Relaxed point defects in AlGa2N3 (I-4m2)

Each is one defect in a periodic cell, named by the atoms that it adds and removes. Nearby atoms may have rearranged, and its site needn't be the most stable one. Unless it was free, the lattice is the bulk crystal's, which may come from another functional.

One N vacancy (Al13Ga26N38, net moment 1 μB), relaxed in r2SCAN+rVV10:
77
Lattice="-7.8683 1.5737 -6.6576 -1.5737 -7.8683 -6.6576 -1.5737 -7.8683 6.6576" pbc="T T T"
Al -9.442 -6.303 -13.285
N -7.829 -6.288 -9.982
Ga -9.448 -9.464 -8.86
Ga -9.425 -6.304 -8.864
Ga -6.236 -6.295 -8.855
N -9.441 -10.997 -7.671
N -9.445 -7.881 -7.723
N -6.285 -7.869 -7.713
N -6.281 -4.716 -7.726
Al -7.867 -7.876 -6.674
Al -7.86 -4.721 -6.688
Al -7.866 -1.565 -6.669
Al -7.861 -11.015 -6.641
Al -4.728 -7.869 -6.641
Al -4.73 -4.719 -6.646
N -7.856 -12.592 -5.592
N -4.722 -9.451 -5.602
N -7.867 -9.432 -5.602
N -7.849 -6.296 -5.644
N -4.733 -6.292 -5.592
N -1.574 -6.295 -5.585
N -7.849 -3.147 -5.643
N -4.736 -3.146 -5.596
N -7.864 -0.014 -5.59
Ga -9.432 -12.572 -4.451
Ga -6.272 -12.595 -4.455
Ga -3.148 -9.501 -4.46
Ga -9.442 -9.383 -4.46
Ga -6.295 -9.442 -4.46
Ga -6.317 -6.289 -4.455
Ga -3.157 -6.312 -4.451
Ga -6.317 -3.149 -4.456
Ga -3.159 -3.147 -4.457
Ga -6.283 -0.001 -4.457
N -3.149 -11.128 -3.354
N -9.44 -7.756 -3.354
N -6.182 -14.165 -3.303
N -9.448 -10.976 -3.333
N -6.293 -11.018 -3.332
N -6.296 -7.866 -3.332
N -3.141 -7.908 -3.333
N -6.407 -4.719 -3.303
N -3.187 -4.727 -3.325
N -6.297 -1.575 -3.326
N -3.145 -1.572 -3.326
Ga -7.867 -11.004 -2.201
Ga -4.719 -11.038 -2.202
Ga -4.722 -7.88 -2.201
Ga -7.87 -7.846 -2.202
Ga -4.78 -4.721 -2.198
Ga -1.591 -4.711 -2.206
Ga -4.721 -1.574 -2.198
Ga -1.568 -1.551 -2.202
Ga -4.576 -14.163 -2.128
Ga -8.013 -4.721 -2.128
N -4.722 -9.457 -1.062
N -7.867 -9.427 -1.062
N -4.735 -6.299 -1.068
N -1.574 -6.295 -1.073
N -4.73 -3.146 -1.055
N -1.571 -3.135 -1.066
N -4.722 -12.57 -1.014
N -7.868 -6.314 -1.014
N -1.575 -0.019 -1.013
Al -3.147 -12.581 0.031
Al -3.15 -9.451 -0.012
Al -6.295 -9.442 0
Al -6.286 -6.297 0.012
Al -3.155 -6.294 -0.031
Al -3.148 -3.14 -0.016
N -3.167 -7.869 1.014
N -3.166 -4.72 1.013
N -3.152 -11.002 1.068
N -6.28 -7.87 1.062
Ga -1.574 -7.724 2.128
Ga -1.574 -4.866 2.128
Ga -4.699 -7.867 2.202
